Relaxed structures from a DFT study of interstitial F at the (131) twin boundary in C54 TiSi2

They can include metastable forms and reference structures, such as a clean host or a free molecule. Learned potentials proposed many of the starting structures, and made any amorphous part.

A periodic cell (FSi96Ti48), relaxed in r2SCAN with the first 24 atoms held:
145
Lattice="6.2638 7.4844 0 -3.5063 7.4844 0 0 0 27.4326" pbc="T T T"
Ti 1.402 2.964 0.413
Si 0.336 5.353 0.404
Si -0.906 8.06 0.448
Si 3.979 8.061 0.448
Ti 2.78 10.448 0.413
Si 1.715 12.837 0.404
Si 0.205 0.773 0.925
Si 1.583 8.257 0.925
Ti -2.142 5.871 0.962
Ti 2.743 5.87 0.962
Si -1.057 3.393 1.124
Si 0.322 10.877 1.124
Si 1.327 4.375 25.55
Ti 0.109 6.912 25.626
Ti 4.994 6.912 25.626
Si 2.706 11.86 25.55
Si -0.995 9.371 25.68
Si 3.89 9.371 25.68
Si -2.344 6.435 25.895
Si 2.541 6.435 25.895
Si 0.037 1.687 26.008
Si 1.417 9.171 26.008
Ti -1.098 4.062 26.09
Ti 0.281 11.545 26.09
Ti 0.244 6.971 2.614
Ti 5.13 6.971 2.615
Si 1.447 4.5 2.722
Si -0.929 9.429 2.657
Si 3.957 9.43 2.658
Si 2.826 11.985 2.723
Ti 0.145 2.375 3.221
Si -1.003 4.832 3.219
Si 3.882 4.831 3.216
Ti 1.523 9.86 3.219
Si -2.203 7.367 3.283
Si 2.682 7.366 3.279
Si 1.415 5.992 4.944
Si 2.797 13.476 4.948
Ti 2.591 3.517 4.967
Si 0.262 8.52 4.989
Si 5.148 8.517 4.986
Ti 3.973 10.999 4.968
Si 0.152 3.906 5.548
Ti -1.026 6.386 5.517
Ti 3.856 6.383 5.511
Si -2.184 8.855 5.486
Si 2.7 8.852 5.473
Si 1.528 11.387 5.536
Si -1.125 2.501 7.173
Ti -3.452 7.511 7.241
Ti 1.428 7.513 7.229
Si 0.245 9.988 7.18
Si -2.289 5.04 7.271
Si 2.595 5.042 7.269
Ti 1.313 2.907 7.805
Si 0.15 5.388 7.774
Si -1.012 7.908 7.835
Si 3.872 7.896 7.806
Ti 2.684 10.385 7.776
Si 1.529 12.862 7.758
Si 0.049 1.531 9.496
Ti -1.113 4.029 9.497
Si -2.261 6.497 9.484
Si 2.605 6.52 9.495
Si 1.359 9.032 9.495
Ti 0.26 11.523 9.499
Si 3.727 9.419 9.889
Si -1.038 9.416 10.04
Si 1.338 4.441 10.082
Ti 0.161 6.892 10.144
Ti 5.05 6.871 10.102
Si 2.705 11.905 10.088
Si 5.079 8.773 11.745
Si 0.094 3.253 11.793
Ti -2.191 8.048 11.803
Ti 2.674 8.069 11.844
Si 1.442 10.582 11.809
Si -1.118 5.63 11.994
Si 3.771 5.614 11.962
Si 0.23 8.53 12.193
Si 2.727 13.216 12.24
Si 1.357 5.814 12.278
Ti 2.498 3.423 12.393
Ti 3.872 10.909 12.352
F -0.194 0.807 13.207
Ti -0.003 4.533 14.142
Si 2.481 9.558 14.114
Ti 1.388 11.988 14.115
Si -1.215 6.917 14.18
Si 3.641 6.905 14.192
Si 1.196 2.329 14.451
Si 1.201 6.711 14.669
Ti 0.062 9.106 14.704
Si 2.505 4.277 14.819
Ti 4.929 9.057 14.784
Si 3.839 11.522 14.863
Si 2.549 14.023 14.891
Si -1.194 5.537 16.386
Ti -2.369 7.995 16.378
Ti 2.522 7.994 16.39
Si -0.1 2.993 16.547
Si 3.716 5.543 16.47
Si 1.317 10.466 16.461
Ti 1.248 5.116 16.987
Si 0.084 7.596 17.036
Si -1.111 10.147 16.952
Si 3.753 10.129 16.999
Ti 2.634 12.558 17.024
Si 4.969 7.605 17.074
Si -0.032 1.497 18.726
Ti -1.212 3.972 18.74
Si 1.35 8.978 18.702
Ti 0.167 11.449 18.726
Si 2.498 6.449 18.765
Si -2.383 6.455 18.761
Si 0.064 6.121 19.243
Si 1.235 3.59 19.322
Si 4.948 6.105 19.267
Ti -1.092 8.593 19.272
Ti 3.791 8.583 19.294
Si 2.608 11.059 19.328
Si 2.51 4.989 20.953
Ti 1.332 7.459 21.003
Ti 6.215 7.459 21.007
Si 0.17 9.93 21.032
Si 5.052 9.933 21.043
Si 3.885 12.474 20.957
Si 1.237 2.105 21.532
Si 2.615 9.584 21.541
Ti 0.069 4.59 21.564
Si -1.109 7.069 21.596
Si 3.776 7.065 21.608
Ti 1.447 12.069 21.575
Ti 2.506 3.458 23.257
Si 1.353 5.944 23.291
Si 0.159 8.46 23.261
Si 5.043 8.461 23.265
Ti 3.884 10.944 23.259
Si 2.733 13.429 23.294
Si 0.059 3.072 23.844
Si -1.078 5.588 23.78
Si 3.806 5.585 23.784
Si 1.438 10.554 23.846
Ti -2.278 8.085 23.874
Ti 2.606 8.083 23.876

A periodic cell (FSi96Ti48), relaxed in r2SCAN with the first 24 atoms held:
145
Lattice="6.2638 7.4844 0 -3.5063 7.4844 0 0 0 27.4326" pbc="T T T"
Ti 1.402 2.964 0.413
Si 0.336 5.353 0.404
Si -0.906 8.06 0.448
Si 3.979 8.061 0.448
Ti 2.78 10.448 0.413
Si 1.715 12.837 0.404
Si 0.205 0.773 0.925
Si 1.583 8.257 0.925
Ti -2.142 5.871 0.962
Ti 2.743 5.87 0.962
Si -1.057 3.393 1.124
Si 0.322 10.877 1.124
Si 1.327 4.375 25.55
Ti 0.109 6.912 25.626
Ti 4.994 6.912 25.626
Si 2.706 11.86 25.55
Si -0.995 9.371 25.68
Si 3.89 9.371 25.68
Si -2.344 6.435 25.895
Si 2.541 6.435 25.895
Si 0.037 1.687 26.008
Si 1.417 9.171 26.008
Ti -1.098 4.062 26.09
Ti 0.281 11.545 26.09
Ti 0.248 6.971 2.615
Ti 5.134 6.972 2.615
Si 1.449 4.5 2.724
Si -0.925 9.43 2.659
Si 3.961 9.43 2.659
Si 2.829 11.984 2.724
Ti 0.148 2.375 3.22
Si -0.999 4.831 3.22
Si 3.886 4.831 3.216
Ti 1.527 9.859 3.218
Si -2.199 7.368 3.281
Si 2.685 7.366 3.279
Si 1.424 5.992 4.946
Si 2.804 13.479 4.947
Ti 2.599 3.517 4.97
Si 0.27 8.52 4.99
Si 5.157 8.519 4.992
Ti 3.979 11.002 4.973
Si 0.159 3.904 5.547
Ti -1.019 6.385 5.514
Ti 3.865 6.384 5.509
Si -2.176 8.857 5.486
Si 2.71 8.854 5.478
Si 1.535 11.388 5.541
Si -1.11 2.503 7.188
Ti -3.444 7.515 7.237
Ti 1.439 7.515 7.231
Si 0.261 9.984 7.184
Si -2.28 5.042 7.27
Si 2.603 5.044 7.265
Ti 1.329 2.906 7.802
Si 0.159 5.391 7.774
Si -1.003 7.907 7.837
Si 3.878 7.902 7.824
Ti 2.704 10.381 7.78
Si 1.534 12.869 7.759
Si 0.049 1.552 9.519
Ti -1.109 4.041 9.496
Si -2.272 6.511 9.484
Si 2.603 6.506 9.486
Si 1.416 9.033 9.511
Ti 0.259 11.516 9.479
Si -1.02 9.399 10.042
Si 3.852 9.407 9.994
Si 2.704 11.883 10.044
Si 1.337 4.423 10.098
Ti 0.166 6.902 10.141
Ti 5.038 6.902 10.111
Si 0.066 3.133 11.788
Ti -2.223 8.032 11.822
Ti 2.655 8.054 11.783
Si 1.434 10.581 11.753
Si 3.748 5.611 11.931
Si -1.113 5.6 11.951
Si 5.096 8.608 12.133
Si 2.7 13.244 12.138
Si 0.236 8.549 12.236
Si 1.345 5.814 12.291
Ti 2.488 3.429 12.379
Ti 3.852 10.918 12.377
Si 2.381 9.503 14.041
Si 2.73 14.757 14.031
Si 1.045 2.118 14.113
Ti -0.035 4.504 14.122
Si 3.569 6.955 14.111
Ti 1.325 11.953 14.089
Si -1.166 6.951 14.17
Si 1.188 6.682 14.707
Ti 0.009 9.119 14.758
Ti 4.865 9.092 14.764
Si 2.424 4.096 14.862
Si 3.87 11.356 14.883
F 2.463 13.335 15.095
Si -1.215 5.543 16.355
Ti -2.362 8.036 16.353
Ti 2.503 8.006 16.374
Si -0.078 2.992 16.477
Si 3.605 5.538 16.464
Si 1.31 10.47 16.477
Ti 1.201 5.114 16.982
Si 0.068 7.603 17.037
Si 3.742 10.119 17.029
Si -1.128 10.165 16.977
Ti 2.599 12.575 17.011
Si 4.949 7.624 17.078
Si -0.044 1.511 18.726
Ti -1.227 3.98 18.729
Si -2.397 6.455 18.744
Si 1.336 8.974 18.712
Ti 0.162 11.448 18.744
Si 2.484 6.441 18.765
Si 0.045 6.126 19.247
Si 1.218 3.596 19.311
Si 4.942 6.104 19.259
Ti -1.111 8.591 19.273
Ti 3.783 8.573 19.288
Si 2.603 11.044 19.343
Si 2.501 4.989 20.957
Ti 1.323 7.456 21.003
Ti 6.209 7.461 21.004
Si 0.157 9.929 21.035
Si 5.045 9.936 21.035
Si 3.88 12.481 20.952
Si 1.228 2.106 21.535
Si 2.607 9.584 21.54
Ti 0.06 4.591 21.566
Si -1.117 7.071 21.598
Si 3.77 7.066 21.605
Ti 1.44 12.071 21.569
Ti 2.502 3.456 23.258
Si 1.35 5.945 23.29
Si 0.155 8.459 23.262
Si 5.039 8.46 23.263
Ti 3.88 10.944 23.257
Si 2.729 13.43 23.29
Si 0.055 3.072 23.843
Si -1.082 5.588 23.781
Si 3.803 5.585 23.783
Si 1.435 10.554 23.844
Ti -2.282 8.085 23.875
Ti 2.603 8.083 23.876

A periodic cell (FSi96Ti48), relaxed in r2SCAN with the first 24 atoms held:
145
Lattice="6.2638 7.4844 0 -3.5063 7.4844 0 0 0 27.4326" pbc="T T T"
Ti 1.402 2.964 0.413
Si 0.336 5.353 0.404
Si -0.906 8.06 0.448
Si 3.979 8.061 0.448
Ti 2.78 10.448 0.413
Si 1.715 12.837 0.404
Si 0.205 0.773 0.925
Si 1.583 8.257 0.925
Ti -2.142 5.871 0.962
Ti 2.743 5.87 0.962
Si -1.057 3.393 1.124
Si 0.322 10.877 1.124
Si 1.327 4.375 25.55
Ti 0.109 6.912 25.626
Ti 4.994 6.912 25.626
Si 2.706 11.86 25.55
Si -0.995 9.371 25.68
Si 3.89 9.371 25.68
Si -2.344 6.435 25.895
Si 2.541 6.435 25.895
Si 0.037 1.687 26.008
Si 1.417 9.171 26.008
Ti -1.098 4.062 26.09
Ti 0.281 11.545 26.09
Ti 0.252 6.971 2.611
Ti 5.139 6.972 2.611
Si 1.454 4.501 2.719
Si -0.921 9.43 2.655
Si 3.966 9.431 2.656
Si 2.834 11.983 2.719
Ti 0.154 2.377 3.211
Si -0.993 4.833 3.213
Si 3.893 4.833 3.207
Ti 1.533 9.86 3.207
Si -2.194 7.37 3.274
Si 2.691 7.368 3.268
Si 1.433 5.994 4.932
Si 2.817 13.479 4.934
Ti 2.609 3.52 4.958
Si 0.281 8.521 4.975
Si 5.169 8.519 4.979
Ti 3.99 11.001 4.962
Si 0.17 3.908 5.535
Ti -1.006 6.392 5.504
Ti 3.878 6.384 5.486
Si -2.164 8.863 5.473
Si 2.721 8.853 5.456
Si 1.547 11.388 5.519
Si -1.087 2.504 7.172
Si -2.264 5.047 7.25
Si 2.616 5.05 7.241
Ti -3.425 7.514 7.214
Ti 1.453 7.52 7.209
Si 0.278 9.989 7.168
Si 1.549 12.873 7.718
Ti 1.351 2.913 7.791
Si 0.175 5.397 7.757
Si -0.984 7.917 7.812
Si 3.896 7.897 7.78
Ti 2.725 10.388 7.751
Si 2.627 6.513 9.446
Ti 0.276 11.526 9.448
Si 0.082 1.547 9.494
Ti -1.087 4.04 9.475
Si -2.242 6.534 9.46
Si 1.443 9.052 9.479
Si 3.891 9.398 9.933
Si -0.993 9.408 10.032
Si 2.725 11.913 9.981
Si 1.362 4.447 10.081
Ti 0.201 6.931 10.136
Ti 5.06 6.905 10.081
Si 0.115 3.11 11.731
Ti 2.721 8.051 11.708
Si 1.433 10.635 11.67
Si -1.079 5.576 11.849
Ti -2.177 8.021 11.819
Si 3.774 5.615 11.911
Si 5.139 8.606 12.104
Si 2.734 13.218 12.127
Si 1.377 5.841 12.302
Si 0.324 8.591 12.296
Ti 3.867 10.873 12.253
Ti 2.511 3.432 12.386
Si 2.172 9.409 13.921
Si -1.163 6.94 14.005
Si 2.584 14.756 14.002
Si 0.979 2.084 14.091
Ti -0.008 4.511 14.11
Si 3.577 6.931 14.118
Ti 1.347 12.027 14.078
F 4.457 11.021 14.19
Si 1.147 6.655 14.761
Ti -0.114 9.062 14.813
Ti 4.754 9.141 14.792
Si 2.431 4.05 14.871
Si 3.586 12.899 14.96
Ti -2.432 7.949 16.326
Si 3.687 5.536 16.354
Ti 2.488 8.008 16.358
Si 1.311 10.48 16.413
Si -0.082 2.94 16.542
Si -1.191 5.488 16.703
Ti 1.239 5.088 16.982
Si 0.039 7.586 17.049
Si -1.16 10.118 16.981
Si 4.931 7.562 17.056
Si 3.711 10.121 17.051
Ti 2.556 12.562 17.143
Si -0.051 1.489 18.71
Si 1.325 8.985 18.7
Ti 0.141 11.454 18.725
Ti -1.243 3.954 18.784
Si -2.41 6.465 18.819
Si 2.477 6.454 18.752
Si 1.214 3.577 19.332
Si 0.047 6.116 19.273
Si 4.902 6.122 19.289
Ti -1.107 8.588 19.298
Ti 3.767 8.585 19.283
Si 2.573 11.049 19.37
Si 2.493 4.995 20.959
Ti 1.315 7.459 21.011
Ti 6.202 7.461 21.027
Si 0.156 9.932 21.041
Si 3.863 12.472 20.981
Si 5.037 9.924 21.053
Si 1.226 2.104 21.544
Ti 0.053 4.587 21.577
Si -1.121 7.071 21.617
Si 3.757 7.075 21.611
Si 2.599 9.583 21.555
Ti 1.428 12.071 21.586
Ti 2.499 3.46 23.26
Si 1.343 5.944 23.295
Si 0.15 8.462 23.267
Si 5.033 8.457 23.277
Ti 3.877 10.939 23.269
Si 2.722 13.426 23.305
Si 0.054 3.069 23.848
Si -1.086 5.586 23.787
Si 3.796 5.588 23.789
Ti -2.287 8.083 23.879
Ti 2.596 8.081 23.884
Si 1.43 10.554 23.852

A periodic cell (FSi96Ti48), relaxed in r2SCAN with the first 24 atoms held:
145
Lattice="6.2638 7.4844 0 -3.5063 7.4844 0 0 0 27.4326" pbc="T T T"
Ti 1.402 2.964 0.413
Si 0.336 5.353 0.404
Si -0.906 8.06 0.448
Si 3.979 8.061 0.448
Ti 2.78 10.448 0.413
Si 1.715 12.837 0.404
Si 0.205 0.773 0.925
Si 1.583 8.257 0.925
Ti -2.142 5.871 0.962
Ti 2.743 5.87 0.962
Si -1.057 3.393 1.124
Si 0.322 10.877 1.124
Si 1.327 4.375 25.55
Ti 0.109 6.912 25.626
Ti 4.994 6.912 25.626
Si 2.706 11.86 25.55
Si -0.995 9.371 25.68
Si 3.89 9.371 25.68
Si -2.344 6.435 25.895
Si 2.541 6.435 25.895
Si 0.037 1.687 26.008
Si 1.417 9.171 26.008
Ti -1.098 4.062 26.09
Ti 0.281 11.545 26.09
Ti 0.266 6.978 2.62
Ti 5.15 6.976 2.616
Si 1.466 4.506 2.725
Si -0.909 9.436 2.662
Si 3.976 9.433 2.658
Si 2.844 11.989 2.723
Ti 0.166 2.384 3.208
Si -0.978 4.84 3.206
Si 3.905 4.839 3.208
Ti 1.545 9.866 3.209
Si -2.181 7.376 3.27
Si 2.705 7.373 3.271
Si 1.462 6.011 4.945
Si 2.84 13.489 4.934
Ti 2.636 3.532 4.969
Si 0.308 8.539 4.991
Si 5.191 8.527 4.976
Ti 4.015 11.013 4.961
Si 0.195 3.92 5.526
Ti -0.981 6.405 5.496
Ti 3.904 6.398 5.5
Si -2.139 8.875 5.466
Si 2.748 8.873 5.468
Si 1.576 11.403 5.527
Si -1.054 2.522 7.17
Si -2.231 5.066 7.247
Ti -3.394 7.536 7.212
Ti 1.495 7.544 7.227
Si 0.323 10.022 7.186
Si 2.655 5.068 7.261
Si 0.216 5.42 7.737
Si 1.585 12.897 7.734
Ti 1.384 2.928 7.78
Si -0.949 7.948 7.803
Si 3.936 7.934 7.788
Ti 2.766 10.41 7.776
Ti -1.039 4.043 9.441
Si -2.189 6.515 9.38
Si 0.122 1.568 9.504
Si 2.675 6.562 9.476
Si 1.507 9.089 9.52
Ti 0.347 11.578 9.496
Si 3.946 9.415 9.999
Si -0.928 9.457 10.002
Si 2.794 11.884 10.026
Si 1.414 4.477 10.056
Ti 5.109 6.917 10.115
Ti 0.235 6.964 10.129
Si 0.129 3.165 11.686
Si -0.956 5.437 11.68
Ti 2.824 8.046 11.797
Ti -2.033 8.127 11.788
Si 1.484 10.716 11.772
F 2.729 14.133 11.921
Si 3.721 5.542 11.97
Si 0.414 8.602 12.259
Si 5.213 8.764 12.301
Ti 2.495 3.385 12.379
Si 1.372 5.838 12.362
Ti 3.919 10.879 12.353
Si 3.442 13.072 13.147
Si 0.91 1.974 14.039
Si 2.301 9.463 14.021
Ti -0.098 4.467 14.116
Si 3.57 6.862 14.114
Ti 1.312 11.941 14.172
Si -1.378 7.003 14.3
Si 1.068 6.646 14.715
Ti 4.774 9.027 14.783
Ti -0.089 9.077 14.766
Si 2.353 4.008 14.867
Si 3.751 11.377 14.949
Si 2.33 14.148 14.97
Si -1.287 5.503 16.411
Si 3.609 5.488 16.4
Ti 2.419 7.948 16.376
Si -0.138 2.944 16.481
Ti -2.46 7.978 16.466
Si 1.241 10.423 16.483
Ti 1.156 5.085 16.967
Si -1.195 10.118 16.985
Si 3.686 10.056 17.049
Ti 2.542 12.541 17.021
Si -0.004 7.569 17.075
Si 4.852 7.57 17.135
Si -0.099 1.485 18.732
Ti -1.274 3.944 18.739
Si 1.283 8.956 18.717
Ti 0.11 11.424 18.734
Si -2.446 6.42 18.774
Si 2.433 6.414 18.757
Si 1.172 3.569 19.317
Si 0.002 6.089 19.261
Si 4.884 6.08 19.278
Ti -1.158 8.565 19.296
Ti 3.72 8.553 19.317
Si 2.55 11.042 19.338
Si 2.466 4.971 20.954
Ti 1.29 7.439 21.005
Ti 6.174 7.442 21.01
Si 0.124 9.913 21.038
Si 5.009 9.916 21.046
Si 3.842 12.453 20.963
Si 1.197 2.091 21.543
Ti 0.027 4.573 21.574
Si 3.734 7.046 21.617
Si -1.149 7.051 21.608
Si 2.572 9.571 21.554
Ti 1.404 12.053 21.582
Ti 2.484 3.448 23.259
Si 1.331 5.934 23.291
Si 0.136 8.451 23.262
Si 5.021 8.451 23.265
Ti 3.863 10.933 23.264
Si 2.71 13.418 23.295
Si 0.04 3.064 23.85
Si -1.097 5.581 23.786
Si 3.787 5.579 23.789
Ti -2.299 8.077 23.88
Ti 2.586 8.076 23.882
Si 1.417 10.547 23.852

A periodic cell (FSi96Ti48), relaxed in r2SCAN with the first 24 atoms held:
145
Lattice="6.2638 7.4844 0 -3.5063 7.4844 0 0 0 27.4326" pbc="T T T"
Ti 1.402 2.964 0.413
Si 0.336 5.353 0.404
Si -0.906 8.06 0.448
Si 3.979 8.061 0.448
Ti 2.78 10.448 0.413
Si 1.715 12.837 0.404
Si 0.205 0.773 0.925
Si 1.583 8.257 0.925
Ti -2.142 5.871 0.962
Ti 2.743 5.87 0.962
Si -1.057 3.393 1.124
Si 0.322 10.877 1.124
Si 1.327 4.375 25.55
Ti 0.109 6.912 25.626
Ti 4.994 6.912 25.626
Si 2.706 11.86 25.55
Si -0.995 9.371 25.68
Si 3.89 9.371 25.68
Si -2.344 6.435 25.895
Si 2.541 6.435 25.895
Si 0.037 1.687 26.008
Si 1.417 9.171 26.008
Ti -1.098 4.062 26.09
Ti 0.281 11.545 26.09
Ti 0.245 6.978 2.617
Ti 5.128 6.976 2.615
Si 1.446 4.507 2.725
Si -0.927 9.437 2.659
Si 3.956 9.434 2.657
Si 2.822 11.991 2.72
Ti 0.144 2.383 3.216
Si -1.004 4.837 3.21
Si 3.881 4.838 3.218
Ti 1.524 9.867 3.22
Si -2.205 7.373 3.273
Si 2.682 7.375 3.282
Si 2.794 13.487 4.937
Ti 2.594 3.532 4.974
Si 1.42 6.007 4.951
Si 0.264 8.533 4.988
Si 5.145 8.532 4.983
Ti 3.967 11.009 4.96
Si 0.147 3.919 5.53
Ti -1.029 6.397 5.5
Ti 3.86 6.399 5.519
Si -2.184 8.866 5.465
Si 2.7 8.868 5.486
Si 1.532 11.406 5.547
Si -1.135 2.518 7.169
Ti -3.459 7.526 7.216
Ti 1.433 7.535 7.246
Si 0.258 10.012 7.177
Si -2.291 5.056 7.252
Si 2.599 5.068 7.284
Si 0.149 5.403 7.745
Ti 1.309 2.93 7.764
Si -1.017 7.928 7.788
Si 3.877 7.928 7.844
Ti 2.694 10.407 7.808
Si 1.528 12.886 7.779
Si -2.292 6.532 9.443
Si -0.022 1.578 9.463
Ti -1.121 4.054 9.473
Si 2.616 6.531 9.507
Si 1.447 9.037 9.496
Ti 0.26 11.543 9.518
Si -1.138 9.432 9.896
Si 1.317 4.457 10.099
Ti 0.142 6.916 10.075
Ti 5.052 6.927 10.148
Si 3.848 9.424 10.063
Si 2.719 11.943 10.079
Si -1.109 5.475 11.745
Ti -2.258 8.065 11.7
Si 0.068 3.095 11.776
Si 0.287 8.853 11.755
Si 1.487 10.82 11.846
Ti 2.657 8.104 11.898
Si 3.753 5.671 11.99
Si 5.131 8.547 12.228
Ti 2.478 3.48 12.349
Si 1.307 5.874 12.295
Si 2.772 13.332 12.332
Ti 3.882 10.909 12.388
F -1.037 7.661 13.298
Si 1.031 2.204 14.133
Ti -0.015 4.51 14.129
Si 2.416 9.585 14.118
Ti 1.37 12.022 14.149
Si 3.67 6.94 14.191
Si -1.227 6.616 14.671
Si 1.251 6.643 14.729
Ti 0.032 9.066 14.671
Ti 4.906 9.108 14.743
Si 2.555 14.216 14.669
Si 2.464 4.104 14.852
Si 3.815 11.566 14.867
Si 3.702 5.527 16.415
Ti -2.378 7.99 16.423
Ti 2.532 7.99 16.392
Si -0.04 2.959 16.502
Si 1.333 10.449 16.462
Si -1.176 5.383 16.681
Ti 1.277 5.083 17.008
Si 0.097 7.583 17.03
Si -1.091 10.125 16.952
Si 3.78 10.134 16.983
Ti 2.618 12.589 16.985
Si 4.958 7.588 17.055
Si -0.026 1.476 18.723
Si 1.352 8.973 18.699
Ti 0.172 11.44 18.724
Ti -1.203 3.928 18.782
Si -2.397 6.435 18.793
Si 2.502 6.444 18.764
Si 1.249 3.561 19.32
Si 0.064 6.091 19.267
Si 4.943 6.099 19.258
Ti -1.085 8.569 19.276
Ti 3.793 8.577 19.291
Si 2.607 11.056 19.319
Si 2.511 4.978 20.953
Ti 6.216 7.444 21.012
Ti 1.332 7.451 21.005
Si 0.171 9.924 21.029
Si 3.886 12.457 20.972
Si 5.058 9.911 21.055
Si 1.242 2.087 21.537
Si 2.616 9.579 21.539
Ti 0.073 4.576 21.57
Si -1.107 7.056 21.608
Si 3.775 7.058 21.605
Ti 1.446 12.063 21.57
Ti 2.507 3.451 23.258
Si 1.355 5.939 23.291
Si 0.16 8.455 23.262
Si 5.044 8.451 23.269
Ti 3.885 10.933 23.266
Si 2.732 13.421 23.298
Si 0.062 3.065 23.845
Si -1.078 5.579 23.783
Si 3.806 5.581 23.785
Si 1.438 10.55 23.845
Ti -2.276 8.078 23.877
Ti 2.607 8.079 23.876

A periodic cell (FSi96Ti48), relaxed in r2SCAN with the first 24 atoms held:
145
Lattice="6.2638 7.4844 0 -3.5063 7.4844 0 0 0 27.4326" pbc="T T T"
Ti 1.402 2.964 0.413
Si 0.336 5.353 0.404
Si -0.906 8.06 0.448
Si 3.979 8.061 0.448
Ti 2.78 10.448 0.413
Si 1.715 12.837 0.404
Si 0.205 0.773 0.925
Si 1.583 8.257 0.925
Ti -2.142 5.871 0.962
Ti 2.743 5.87 0.962
Si -1.057 3.393 1.124
Si 0.322 10.877 1.124
Si 1.327 4.375 25.55
Ti 0.109 6.912 25.626
Ti 4.994 6.912 25.626
Si 2.706 11.86 25.55
Si -0.995 9.371 25.68
Si 3.89 9.371 25.68
Si -2.344 6.435 25.895
Si 2.541 6.435 25.895
Si 0.037 1.687 26.008
Si 1.417 9.171 26.008
Ti -1.098 4.062 26.09
Ti 0.281 11.545 26.09
Ti 0.255 6.97 2.616
Ti 5.139 6.968 2.615
Si 1.457 4.497 2.724
Si -0.919 9.428 2.661
Si 3.966 9.426 2.658
Si 2.835 11.981 2.722
Ti 0.154 2.373 3.216
Si -0.991 4.829 3.213
Si 3.893 4.83 3.22
Ti 1.533 9.857 3.218
Si -2.194 7.363 3.277
Si 2.693 7.364 3.281
Si 1.439 5.989 4.949
Si 2.814 13.468 4.943
Ti 2.615 3.513 4.973
Si 0.285 8.514 4.991
Si 5.169 8.513 4.986
Ti 3.992 10.995 4.965
Si 0.171 3.896 5.535
Ti -1.007 6.378 5.501
Ti 3.88 6.381 5.514
Si -2.16 8.851 5.476
Si 2.724 8.853 5.484
Si 1.553 11.381 5.548
Si -1.095 2.495 7.179
Ti -3.426 7.502 7.221
Ti 1.464 7.512 7.237
Si 0.288 9.982 7.194
Si -2.265 5.031 7.253
Si 2.625 5.04 7.271
Si 0.179 5.385 7.746
Ti 1.349 2.897 7.782
Si -0.987 7.901 7.81
Si 3.907 7.904 7.825
Ti 2.726 10.377 7.801
Si 1.556 12.864 7.778
Si -2.254 6.482 9.441
Si 0.069 1.542 9.496
Ti -1.087 4.03 9.471
Si 2.651 6.529 9.499
Si 1.454 9.021 9.53
Ti 0.291 11.507 9.506
Si 1.365 4.446 10.033
Si -0.995 9.379 10.004
Si 3.9 9.393 10.033
Ti 0.178 6.879 10.091
Ti 5.093 6.903 10.134
Si 2.74 11.891 10.099
Si 0.037 3.192 11.671
Ti -2.191 7.983 11.742
Si 1.466 10.574 11.809
Si -1.098 5.594 11.93
Si 3.802 5.62 11.941
Ti 2.752 8.064 11.861
Si 0.349 8.454 12.144
Si 1.384 5.824 12.242
Si 5.193 8.546 12.24
Ti 2.511 3.441 12.28
Si 2.758 13.286 12.262
Ti 3.879 10.906 12.38
F -1.794 9.284 13.322
Ti -0.011 4.54 14.113
Si 2.422 9.582 14.112
Ti 1.383 12.028 14.108
Si -1.161 6.847 14.215
Si 3.659 6.929 14.159
Si 2.577 14.286 14.576
Si 1.219 6.703 14.666
Ti 0.04 9.125 14.708
Si 1.008 2.391 14.841
Si 2.475 4.254 14.789
Ti 4.861 9.123 14.772
Si 3.807 11.573 14.851
Si -1.202 5.532 16.413
Si 3.681 5.552 16.425
Ti -2.388 7.957 16.433
Ti 2.502 8.006 16.372
Si 1.271 10.499 16.447
Si -0.221 3.014 16.715
Ti 1.236 5.112 16.987
Si 0.08 7.589 17.038
Si 4.935 7.606 17.049
Si -1.131 10.129 17.002
Si 3.673 10.164 16.992
Ti 2.602 12.617 16.961
Si -0.06 1.485 18.747
Si 1.322 9 18.695
Ti 0.142 11.466 18.722
Ti -1.25 3.979 18.773
Si -2.409 6.443 18.767
Si 2.478 6.462 18.752
Si 0.043 6.124 19.243
Si 1.212 3.592 19.337
Si 4.924 6.118 19.258
Ti -1.117 8.59 19.273
Ti 3.759 8.597 19.288
Si 2.573 11.076 19.332
Si 2.49 5 20.952
Ti 1.314 7.468 20.997
Ti 6.196 7.46 21.009
Si 0.148 9.939 21.03
Si 3.865 12.482 20.971
Si 5.031 9.932 21.053
Si 1.217 2.104 21.543
Si 2.595 9.596 21.539
Ti 0.052 4.592 21.569
Si -1.125 7.073 21.598
Si 3.757 7.074 21.604
Ti 1.427 12.08 21.574
Ti 2.496 3.461 23.256
Si 1.343 5.948 23.289
Si 0.148 8.463 23.259
Si 5.032 8.461 23.269
Ti 3.874 10.944 23.262
Si 2.721 13.428 23.299
Si 0.052 3.073 23.846
Si -1.087 5.59 23.781
Si 3.796 5.591 23.783
Si 1.428 10.555 23.846
Ti -2.287 8.084 23.877
Ti 2.595 8.085 23.878
